Relaxed structures from a DFT study of the etch step *Cu + *H → CuH(g) (the Cu is an adatom, and takes H from the terrace) on Cu(111) with 1.1 H per nm² on its terrace

They can include metastable forms and reference structures, such as a clean host or a free molecule. Learned potentials proposed many of the starting structures, and made any amorphous part.

A slab (Cu65H), relaxed in r2SCAN+rVV10 with the first 32 atoms held:
66
Lattice="10.07 0 0 -5.035 8.7209 0 0 0 20" pbc="T T F"
Cu 0 1.454 6
Cu 2.518 1.454 6
Cu 5.035 1.454 6
Cu 7.553 1.454 6
Cu -1.259 3.634 6
Cu 1.259 3.634 6
Cu 3.776 3.634 6
Cu 6.294 3.634 6
Cu -2.517 5.814 6
Cu 0 5.814 6
Cu 2.517 5.814 6
Cu 5.035 5.814 6
Cu -3.776 7.994 6
Cu -1.259 7.994 6
Cu 1.259 7.994 6
Cu 3.776 7.994 6
Cu 1.259 0.727 8.056
Cu 3.776 0.727 8.056
Cu 6.294 0.727 8.056
Cu 8.811 0.727 8.056
Cu 0 2.907 8.056
Cu 2.517 2.907 8.056
Cu 5.035 2.907 8.056
Cu 7.552 2.907 8.056
Cu -1.259 5.087 8.056
Cu 1.259 5.087 8.056
Cu 3.776 5.087 8.056
Cu 6.294 5.087 8.056
Cu -2.518 7.267 8.056
Cu 0 7.267 8.056
Cu 2.518 7.267 8.056
Cu 5.035 7.267 8.056
Cu 2.508 0.002 10.092
Cu 5.028 0.002 10.102
Cu -1.263 2.192 10.113
Cu 1.251 2.184 10.09
Cu 3.766 2.187 10.101
Cu 6.288 2.185 10.098
Cu -2.516 4.363 10.113
Cu -0.008 4.363 10.082
Cu 2.515 4.377 10.107
Cu 5.026 4.374 10.119
Cu -1.265 6.545 10.09
Cu 1.267 6.543 10.109
Cu 3.757 6.539 10.092
Cu 6.273 6.541 10.107
Cu 2.517 8.719 10.12
Cu 5.017 8.717 10.108
Cu -0.013 1.447 12.135
Cu 2.511 1.448 12.133
Cu 5.032 1.461 12.134
Cu 7.548 1.464 12.139
Cu 1.256 3.595 12.108
Cu 3.768 3.615 12.149
Cu 6.292 3.641 12.137
Cu -2.537 5.822 12.129
Cu -0.043 5.845 12.107
Cu -3.77 8.009 12.131
Cu -1.276 8.006 12.131
Cu -1.246 3.651 12.183
Cu 2.509 5.82 12.245
Cu 5.023 5.823 12.182
Cu 1.23 8.011 12.151
Cu 3.767 7.996 12.184
H 3.801 6.561 13.136
Cu 1.033 4.967 13.965

A slab (Cu65H), relaxed in r2SCAN+rVV10 with the first 32 atoms held:
66
Lattice="10.07 0 0 -5.035 8.7209 0 0 0 20" pbc="T T F"
Cu 0 1.454 6
Cu 2.518 1.454 6
Cu 5.035 1.454 6
Cu 7.553 1.454 6
Cu -1.259 3.634 6
Cu 1.259 3.634 6
Cu 3.776 3.634 6
Cu 6.294 3.634 6
Cu -2.517 5.814 6
Cu 0 5.814 6
Cu 2.517 5.814 6
Cu 5.035 5.814 6
Cu -3.776 7.994 6
Cu -1.259 7.994 6
Cu 1.259 7.994 6
Cu 3.776 7.994 6
Cu 1.259 0.727 8.056
Cu 3.776 0.727 8.056
Cu 6.294 0.727 8.056
Cu 8.811 0.727 8.056
Cu 0 2.907 8.056
Cu 2.517 2.907 8.056
Cu 5.035 2.907 8.056
Cu 7.552 2.907 8.056
Cu -1.259 5.087 8.056
Cu 1.259 5.087 8.056
Cu 3.776 5.087 8.056
Cu 6.294 5.087 8.056
Cu -2.518 7.267 8.056
Cu 0 7.267 8.056
Cu 2.518 7.267 8.056
Cu 5.035 7.267 8.056
Cu 2.506 0.002 10.091
Cu 5.028 0.002 10.101
Cu 7.551 -0.001 10.119
Cu -1.262 2.194 10.114
Cu 1.251 2.182 10.087
Cu 3.767 2.186 10.1
Cu 6.288 2.185 10.096
Cu -2.513 4.362 10.114
Cu -0.008 4.364 10.079
Cu 2.516 4.378 10.107
Cu 5.027 4.372 10.118
Cu -1.267 6.546 10.086
Cu 1.267 6.543 10.109
Cu 3.756 6.537 10.092
Cu 6.272 6.541 10.107
Cu 5.016 8.715 10.108
Cu -0.014 1.446 12.134
Cu 2.511 1.446 12.13
Cu 5.032 1.462 12.134
Cu 7.549 1.465 12.137
Cu 1.259 3.591 12.099
Cu 3.769 3.614 12.146
Cu 6.294 3.641 12.135
Cu -2.54 5.822 12.129
Cu -0.046 5.851 12.098
Cu -3.772 8.007 12.13
Cu -1.278 8.008 12.129
Cu 1.228 8.014 12.147
Cu -1.24 3.654 12.188
Cu 5.018 5.821 12.182
Cu 3.762 7.991 12.184
Cu 2.499 5.815 12.256
H 3.793 6.559 13.139
Cu 0.984 4.939 13.961

A slab (Cu65H), relaxed in r2SCAN+rVV10 with the first 32 atoms held:
66
Lattice="10.07 0 0 -5.035 8.7209 0 0 0 20" pbc="T T F"
Cu 0 1.454 6
Cu 2.518 1.454 6
Cu 5.035 1.454 6
Cu 7.553 1.454 6
Cu -1.259 3.634 6
Cu 1.259 3.634 6
Cu 3.776 3.634 6
Cu 6.294 3.634 6
Cu -2.517 5.814 6
Cu 0 5.814 6
Cu 2.517 5.814 6
Cu 5.035 5.814 6
Cu -3.776 7.994 6
Cu -1.259 7.994 6
Cu 1.259 7.994 6
Cu 3.776 7.994 6
Cu 1.259 0.727 8.056
Cu 3.776 0.727 8.056
Cu 6.294 0.727 8.056
Cu 8.811 0.727 8.056
Cu 0 2.907 8.056
Cu 2.517 2.907 8.056
Cu 5.035 2.907 8.056
Cu 7.552 2.907 8.056
Cu -1.259 5.087 8.056
Cu 1.259 5.087 8.056
Cu 3.776 5.087 8.056
Cu 6.294 5.087 8.056
Cu -2.518 7.267 8.056
Cu 0 7.267 8.056
Cu 2.518 7.267 8.056
Cu 5.035 7.267 8.056
Cu 2.512 0.007 10.099
Cu 5.027 0.006 10.097
Cu 7.546 0.005 10.101
Cu 10.061 0.004 10.091
Cu -1.248 2.175 10.12
Cu 1.254 2.189 10.1
Cu 3.749 2.176 10.121
Cu 6.285 2.189 10.096
Cu -0.005 4.366 10.102
Cu 2.512 4.364 10.075
Cu 5.027 4.366 10.095
Cu 7.542 4.365 10.093
Cu -1.266 6.542 10.107
Cu 1.252 6.541 10.101
Cu 3.771 6.541 10.1
Cu -3.788 6.562 10.127
Cu 5.031 1.454 12.129
Cu 7.542 1.46 12.134
Cu -1.273 3.639 12.133
Cu 1.232 3.649 12.127
Cu 3.794 3.626 12.127
Cu 6.291 3.639 12.133
Cu -2.527 5.817 12.133
Cu 2.508 5.849 12.127
Cu -1.253 7.991 12.124
Cu 1.247 8.007 12.136
Cu 3.753 7.997 12.123
Cu -0.015 1.453 12.188
Cu 2.507 1.465 12.224
Cu -0.005 5.818 12.163
Cu 5.019 5.814 12.157
Cu -3.785 7.998 12.188
H 1.241 0.712 13.126
Cu 2.527 4.381 13.954

A slab (Cu65H), relaxed in r2SCAN+rVV10 with the first 32 atoms held:
66
Lattice="10.07 0 0 -5.035 8.7209 0 0 0 20" pbc="T T F"
Cu 0 1.454 6
Cu 2.518 1.454 6
Cu 5.035 1.454 6
Cu 7.553 1.454 6
Cu -1.259 3.634 6
Cu 1.259 3.634 6
Cu 3.776 3.634 6
Cu 6.294 3.634 6
Cu -2.517 5.814 6
Cu 0 5.814 6
Cu 2.517 5.814 6
Cu 5.035 5.814 6
Cu -3.776 7.994 6
Cu -1.259 7.994 6
Cu 1.259 7.994 6
Cu 3.776 7.994 6
Cu 1.259 0.727 8.056
Cu 3.776 0.727 8.056
Cu 6.294 0.727 8.056
Cu 8.811 0.727 8.056
Cu 0 2.907 8.056
Cu 2.517 2.907 8.056
Cu 5.035 2.907 8.056
Cu 7.552 2.907 8.056
Cu -1.259 5.087 8.056
Cu 1.259 5.087 8.056
Cu 3.776 5.087 8.056
Cu 6.294 5.087 8.056
Cu -2.518 7.267 8.056
Cu 0 7.267 8.056
Cu 2.518 7.267 8.056
Cu 5.035 7.267 8.056
Cu 2.513 0.006 10.093
Cu 5.031 0.006 10.097
Cu 7.552 0.003 10.111
Cu 1.251 2.191 10.112
Cu 3.765 2.194 10.112
Cu 6.288 2.19 10.112
Cu 8.803 2.183 10.102
Cu -0.001 4.361 10.112
Cu 2.509 4.364 10.084
Cu 5.017 4.361 10.102
Cu 7.536 4.366 10.107
Cu -1.263 6.547 10.094
Cu 1.26 6.537 10.113
Cu 3.761 6.538 10.101
Cu -3.772 6.552 10.075
Cu 5.023 8.718 10.108
Cu 2.504 1.435 12.134
Cu -0.02 1.451 12.139
Cu 5.029 1.453 12.138
Cu 7.541 1.457 12.142
Cu -1.28 3.633 12.136
Cu -2.507 5.825 12.134
Cu -0.031 5.828 12.132
Cu 5.104 5.863 12.077
Cu -3.772 8.012 12.139
Cu -1.263 8.002 12.133
Cu 1.248 8.005 12.138
Cu 1.234 3.63 12.183
Cu 3.755 3.608 12.179
Cu 6.267 3.65 12.174
Cu 2.477 5.825 12.175
Cu 3.767 7.978 12.175
H 2.499 4.345 13.252
Cu 3.932 5.19 13.948

A slab (Cu65H), relaxed in r2SCAN+rVV10 with the first 32 atoms held:
66
Lattice="10.07 0 0 -5.035 8.7209 0 0 0 20" pbc="T T F"
Cu 0 1.454 6
Cu 2.518 1.454 6
Cu 5.035 1.454 6
Cu 7.553 1.454 6
Cu -1.259 3.634 6
Cu 1.259 3.634 6
Cu 3.776 3.634 6
Cu 6.294 3.634 6
Cu -2.517 5.814 6
Cu 0 5.814 6
Cu 2.517 5.814 6
Cu 5.035 5.814 6
Cu -3.776 7.994 6
Cu -1.259 7.994 6
Cu 1.259 7.994 6
Cu 3.776 7.994 6
Cu 1.259 0.727 8.056
Cu 3.776 0.727 8.056
Cu 6.294 0.727 8.056
Cu 8.811 0.727 8.056
Cu 0 2.907 8.056
Cu 2.517 2.907 8.056
Cu 5.035 2.907 8.056
Cu 7.552 2.907 8.056
Cu -1.259 5.087 8.056
Cu 1.259 5.087 8.056
Cu 3.776 5.087 8.056
Cu 6.294 5.087 8.056
Cu -2.518 7.267 8.056
Cu 0 7.267 8.056
Cu 2.518 7.267 8.056
Cu 5.035 7.267 8.056
Cu -0.003 0.004 10.099
Cu 2.508 0.014 10.113
Cu 5.021 0.004 10.097
Cu 7.544 0.002 10.104
Cu 1.253 2.189 10.104
Cu 3.765 2.19 10.104
Cu 6.285 2.188 10.099
Cu 8.803 2.188 10.1
Cu 0.008 4.361 10.122
Cu 2.509 4.367 10.082
Cu 5.011 4.361 10.119
Cu 7.544 4.367 10.096
Cu -1.265 6.537 10.105
Cu 6.283 6.539 10.107
Cu 1.24 6.551 10.083
Cu 3.779 6.552 10.084
Cu -0.027 1.447 12.129
Cu 5.041 1.447 12.125
Cu 7.542 1.466 12.138
Cu -1.277 3.641 12.137
Cu 6.288 3.641 12.136
Cu -2.529 5.817 12.137
Cu 2.507 5.908 12.07
Cu -3.789 7.989 12.138
Cu -1.268 7.989 12.132
Cu 1.24 8.018 12.135
Cu 3.773 8.019 12.139
Cu 2.508 1.44 12.181
Cu 1.225 3.617 12.183
Cu 3.786 3.62 12.181
Cu 0.007 5.814 12.169
Cu 5.006 5.816 12.17
H 2.482 2.894 13.237
Cu 2.503 4.567 13.953

A slab (Cu65H), relaxed in r2SCAN+rVV10 with the first 32 atoms held:
66
Lattice="10.07 0 0 -5.035 8.7209 0 0 0 20" pbc="T T F"
Cu 0 1.454 6
Cu 2.518 1.454 6
Cu 5.035 1.454 6
Cu 7.553 1.454 6
Cu -1.259 3.634 6
Cu 1.259 3.634 6
Cu 3.776 3.634 6
Cu 6.294 3.634 6
Cu -2.517 5.814 6
Cu 0 5.814 6
Cu 2.517 5.814 6
Cu 5.035 5.814 6
Cu -3.776 7.994 6
Cu -1.259 7.994 6
Cu 1.259 7.994 6
Cu 3.776 7.994 6
Cu 1.259 0.727 8.056
Cu 3.776 0.727 8.056
Cu 6.294 0.727 8.056
Cu 8.811 0.727 8.056
Cu 0 2.907 8.056
Cu 2.517 2.907 8.056
Cu 5.035 2.907 8.056
Cu 7.552 2.907 8.056
Cu -1.259 5.087 8.056
Cu 1.259 5.087 8.056
Cu 3.776 5.087 8.056
Cu 6.294 5.087 8.056
Cu -2.518 7.267 8.056
Cu 0 7.267 8.056
Cu 2.518 7.267 8.056
Cu 5.035 7.267 8.056
Cu 2.51 0.017 10.114
Cu 5.029 0.001 10.1
Cu 7.545 0 10.102
Cu 10.061 0.002 10.102
Cu 1.253 2.175 10.087
Cu 3.766 2.175 10.087
Cu 6.285 2.184 10.1
Cu 8.806 2.185 10.101
Cu -0.01 4.37 10.09
Cu 2.51 4.374 10.095
Cu 5.03 4.371 10.091
Cu 7.545 4.37 10.096
Cu 1.264 6.533 10.126
Cu 3.757 6.535 10.126
Cu -1.265 6.551 10.1
Cu 6.285 6.552 10.101
Cu -0.017 1.45 12.145
Cu 5.033 1.449 12.14
Cu 7.543 1.459 12.136
Cu -1.284 3.638 12.132
Cu 1.188 3.605 12.081
Cu 3.827 3.604 12.082
Cu 6.301 3.638 12.131
Cu -2.527 5.828 12.137
Cu -0.031 5.821 12.138
Cu 5.048 5.821 12.14
Cu -3.781 8.012 12.14
Cu -1.273 8.011 12.137
Cu 1.245 8.01 12.138
Cu 3.771 8.01 12.141
Cu 2.507 1.496 12.199
Cu 2.511 5.837 12.243
Cu 2.505 4.135 13.938
H 2.544 5.747 13.891
